Relaxed structures from a DFT study of interstitial H in amorphous In-Ga-Zn oxide (In:Ga:Zn = 1:3:2)

They can include metastable forms and reference structures, such as a clean host or a free molecule. Learned potentials proposed many of the starting structures, and made any amorphous part.

A periodic cell (Ga36HIn12O96Zn24, charge -1), relaxed in HSE06:
169
Lattice="12.8171 0 0 0 12.8171 0 0 0 12.8171" pbc="T T T"
O 2.797 3.365 0.012
Ga 3.318 10.268 0.104
O 12.489 10.798 0.373
O 2.876 12.026 0.382
O 4.952 9.454 0.488
Ga 0.03 5.099 0.622
O 11.573 6.389 0.655
Ga 2.894 5.099 0.784
O 6.333 7.068 0.791
Ga 9.736 0.594 0.93
O 12.545 3.261 0.947
Zn 4.463 7.606 0.933
O 6.009 12.233 0.968
Ga 4.31 2.701 1.238
In 0.35 8.98 1.174
Ga 9.421 9.046 1.185
O 2.423 9.494 1.541
Zn 6.272 10.338 1.536
O 8.303 1.339 1.702
Zn 7.754 3.374 1.699
O 4.332 4.495 1.739
O 9.026 7.294 1.68
Ga 12.507 12.153 1.675
O 1.404 5.373 1.777
O 11.087 9.063 1.983
O 8.15 10.084 1.994
Zn 2.676 0.086 2.081
Ga 6.647 0.707 2.069
O 6.02 2.473 2.277
Ga 7.332 7.005 2.323
O 10.79 12.653 2.263
O 0.748 0.629 2.543
Ga 0.102 2.361 2.525
O 3.483 1.725 2.569
O 3.793 6.911 2.582
In 10.968 6.892 2.586
O 0.472 7.745 2.82
O 8.894 4.267 2.978
O 11.681 5.033 3.127
O 6.584 5.467 3.071
O 5.015 10.424 3.086
O 0.109 10.916 3.132
Ga 3.204 10.109 3.162
O 11.224 2.221 3.326
Ga 4.685 5.441 3.402
Ga 2.212 7.388 3.396
Zn 0.672 5.123 3.71
O 2.712 11.789 3.683
O 6.059 0.387 3.786
O 1.067 3.217 3.801
Ga 10.493 3.849 3.775
O 7.263 8.163 3.773
Ga 8.232 9.724 3.85
Ga 10.873 0.528 4.037
In 11.509 9.631 4.043
Ga 5.648 2.204 4.229
Ga 7.712 4.703 4.358
O 10.525 7.754 4.36
O 2.647 8.891 4.365
Ga 5.578 11.532 4.423
In 2.803 2.4 4.476
O 4.439 3.71 4.463
Ga 0.977 12.02 4.467
O 2.162 5.963 4.557
O 9.718 10.504 4.62
O 7.231 10.912 4.809
O 7.159 3.006 4.915
O 9.42 0.68 5.129
O 4.912 6.277 5.088
O 12.149 12.66 5.134
H 0.16 2.911 5.177
O 1.865 0.818 5.39
Zn 6.502 7.365 5.373
O 9.938 4.005 5.507
O 4.631 1.425 5.833
O 7.696 5.822 5.76
O 12.711 5.747 5.924
Zn 11.528 7.32 5.91
O 12.417 9.142 5.878
O 12.496 2.727 6.006
Zn 1.6 9.175 5.959
O 4.76 11.247 6.021
In 8.741 2.365 6.14
In 8.669 11.796 6.057
O 1.439 11.119 6.157
Ga 1.665 5.982 6.346
In 3.161 12.4 6.426
In 4.655 4.891 6.512
Zn 0.188 0.999 6.645
O 2.624 4.435 6.862
O 6.451 8.358 7.009
In 11.759 4.33 7.122
Zn 8.994 5.5 7.095
O 2.147 7.616 7.061
O 7.52 0.962 7.158
Ga 5.776 1.751 7.245
Zn 5.718 10.096 7.232
Zn 12.284 10.57 7.263
O 10.54 6.699 7.478
O 5.766 3.575 7.571
O 7.504 10.912 7.605
O 10.281 11.263 7.635
O 8.768 3.508 7.871
O 1.53 1.746 8.071
O 4.622 6.34 8.237
Ga 1.853 3.529 8.332
O 12.605 12.539 8.255
Ga 3.345 7.775 8.442
O 3.088 12.283 8.505
O 0.489 4.719 8.562
In 6.505 7.218 8.642
O 4.053 9.506 8.566
Ga 8.904 10.376 8.6
O 12.291 9.153 8.731
Ga 10.341 2.999 8.819
O 7.948 5.795 8.841
Ga 10.975 7.892 8.835
Zn 7.081 4.005 8.943
O 5.622 1.145 8.952
Ga 1.411 0.18 9.132
O 10 1.184 9.132
Ga 10.884 12.37 9.12
O 9.284 8.737 9.25
In 7.75 0.813 9.348
Zn 4.027 0.766 9.802
O 2.932 3.707 9.835
Ga 3.371 10.781 9.831
O 2.671 6.897 9.909
O 8.878 11.749 9.865
Zn 3.986 5.367 10.011
Zn 9.484 5.701 10.028
O 11.25 6.675 10.202
O 7.662 2.699 10.293
Zn 12.418 4.84 10.284
O 1.554 11.328 10.296
O 10.359 4 10.436
Zn 0.246 9.845 10.363
O 11.544 11.288 10.498
O 6.373 7.708 10.616
O 2.27 1.076 10.692
O 5.681 4.795 10.763
O 4.557 11.955 10.846
O 0.189 2.899 10.999
Zn 8.333 8.508 11.005
Ga 2.039 2.886 11.23
O 3.466 9.534 11.236
O 7.14 0.257 11.381
Zn 5.468 9.213 11.403
Ga 1.776 7.076 11.487
Zn 6.193 3.052 11.55
O 8.819 6.694 11.578
Ga 8.123 11.573 11.562
Zn 9.057 3.135 11.654
O 7.295 9.999 11.708
O 0.78 5.487 11.76
O 0.688 8.523 11.889
In 6.91 5.963 11.985
Zn 10.741 7.202 12.004
Zn 1.468 12.507 11.953
Ga 5.459 0.051 12.145
Ga 10.978 10.835 12.136
O 10.078 9.164 12.251
Ga 12.092 2.107 12.351
O 5.044 1.836 12.516
O 10.276 1.899 12.559
O 3.229 6.589 12.578
O 7.619 4.02 12.716
O 9.547 11.862 12.724
O 12.732 0.463 12.814

A periodic cell (Ga36In12O96Zn24), relaxed in r2SCAN:
168
Lattice="12.8171 0 0 0 12.8171 0 0 0 12.8171" pbc="T T T"
O 0.077 0.437 0.027
Ga 3.339 10.268 0.089
O 12.453 10.789 0.338
O 3.065 12.09 0.315
O 4.958 9.424 0.481
O 11.509 6.283 0.616
Ga 0.055 5.079 0.653
Ga 2.939 5.11 0.769
O 6.325 6.985 0.811
Zn 4.477 7.59 0.91
O 6.081 12.196 0.904
Ga 9.739 0.584 0.96
O 12.646 3.225 1.002
Ga 4.314 2.701 1.193
In 0.352 9.01 1.175
Ga 9.397 9.036 1.189
O 2.416 9.563 1.525
Zn 6.287 10.301 1.522
O 8.287 1.39 1.62
O 4.4 4.497 1.695
O 9.021 7.275 1.66
Ga 12.537 12.131 1.652
Zn 7.595 3.453 1.789
O 1.454 5.401 1.771
Zn 2.7 0.075 2.048
Ga 6.67 0.678 2.04
O 11.077 9.045 1.961
O 8.149 10.091 2.018
O 10.813 12.613 2.241
O 5.997 2.438 2.302
Ga 7.354 6.921 2.338
O 3.426 1.754 2.5
O 3.797 6.882 2.54
O 0.764 0.579 2.609
Ga 0.155 2.336 2.615
In 10.976 6.88 2.56
O 8.911 4.332 2.845
O 0.459 7.739 2.804
O 11.737 5.01 3.032
O 6.637 5.388 3.134
O 5.043 10.422 3.071
O 0.153 10.873 3.085
Ga 3.224 10.125 3.163
O 11.222 2.195 3.307
Ga 2.212 7.367 3.35
Ga 4.73 5.435 3.394
Ga 10.495 3.847 3.613
Zn 0.682 5.079 3.727
O 2.75 11.82 3.685
O 6.15 0.349 3.776
O 7.258 8.115 3.763
O 1.069 3.208 3.898
Ga 8.232 9.672 3.87
Ga 10.853 0.492 4.013
In 11.527 9.625 4.025
Ga 5.78 2.212 4.264
O 10.511 7.734 4.349
O 2.659 8.872 4.326
Ga 5.621 11.516 4.42
Ga 0.974 12.063 4.414
In 2.853 2.404 4.458
O 4.498 3.743 4.47
Ga 7.878 4.668 4.46
O 2.161 5.963 4.539
O 9.721 10.477 4.605
O 7.209 10.777 4.933
O 9.313 0.617 4.963
O 7.319 2.955 4.972
O 4.849 6.362 5.066
O 12.121 12.601 5.104
O 9.806 4.236 5.29
O 1.809 0.867 5.394
Zn 6.452 7.403 5.374
O 4.713 1.459 5.78
O 7.572 5.83 5.84
O 12.675 5.691 5.872
Zn 11.537 7.316 5.883
O 12.42 9.117 5.876
Zn 1.61 9.181 5.909
O 4.752 11.268 6.003
In 8.702 11.778 6.038
O 1.429 11.109 6.104
In 9.19 2.337 6.188
Ga 1.626 6.008 6.298
O 11.366 2.31 6.431
In 3.133 12.416 6.363
In 4.603 4.939 6.473
Zn 12.81 1.078 6.581
In 11.525 4.306 6.943
O 2.536 4.485 6.916
O 2.108 7.628 7.04
O 6.57 8.464 7.001
Zn 8.906 5.708 7.133
O 7.69 1.182 7.171
Ga 5.908 1.852 7.15
Zn 5.727 10.163 7.222
Zn 12.349 10.576 7.24
O 5.766 3.65 7.537
O 10.567 6.671 7.465
O 10.207 11.217 7.627
O 7.419 11.158 7.749
O 9.57 3.813 7.859
O 1.357 1.752 7.99
O 4.629 6.366 8.232
O 12.57 12.44 8.216
Ga 1.677 3.53 8.304
Ga 3.316 7.781 8.423
O 3.045 12.294 8.446
O 0.086 4.444 8.517
O 4.055 9.501 8.535
In 6.509 7.288 8.619
Ga 8.83 10.344 8.608
O 12.267 9.162 8.737
O 5.622 1.142 8.819
Ga 10.964 7.896 8.824
O 7.876 5.745 8.872
Ga 1.365 0.175 9.057
Zn 6.762 4.127 9.076
Ga 10.879 12.302 9.111
In 7.637 0.513 9.22
O 9.92 1.067 9.158
O 9.193 8.665 9.197
Ga 9.628 2.835 9.411
Zn 4.037 0.764 9.686
O 2.797 3.782 9.763
Ga 3.358 10.779 9.787
O 2.61 6.869 9.858
O 7.815 2.7 9.993
Zn 3.95 5.358 9.987
Zn 9.451 5.722 10.015
O 8.883 11.624 9.954
O 11.21 6.657 10.186
Zn 12.362 4.792 10.343
O 1.556 11.332 10.278
Zn 0.239 9.849 10.379
O 11.555 11.277 10.509
O 2.31 1.099 10.603
O 10.335 4.032 10.644
O 6.328 7.671 10.625
O 5.674 4.657 10.724
O 4.583 11.952 10.729
O 0.197 2.875 11.014
Zn 8.321 8.511 11.038
Ga 2.054 2.893 11.2
O 3.461 9.536 11.213
O 7.071 0.285 11.31
Zn 5.442 9.206 11.38
Zn 6.431 2.862 11.514
Ga 1.762 7.062 11.471
O 8.786 6.674 11.583
Ga 8.051 11.591 11.628
O 7.251 9.985 11.737
O 0.766 5.468 11.751
In 6.852 5.947 11.947
O 0.676 8.51 11.879
Zn 1.589 12.525 11.9
Zn 10.736 7.198 11.999
Ga 5.362 0.016 12.135
Ga 10.927 10.82 12.123
Zn 9.325 3.415 12.196
O 10.034 9.142 12.232
Ga 12.216 2.065 12.421
O 5.109 1.835 12.495
O 3.27 6.573 12.505
O 10.385 1.896 12.628
O 7.614 3.989 12.714
O 9.514 11.87 12.737
O 2.841 3.38 12.779
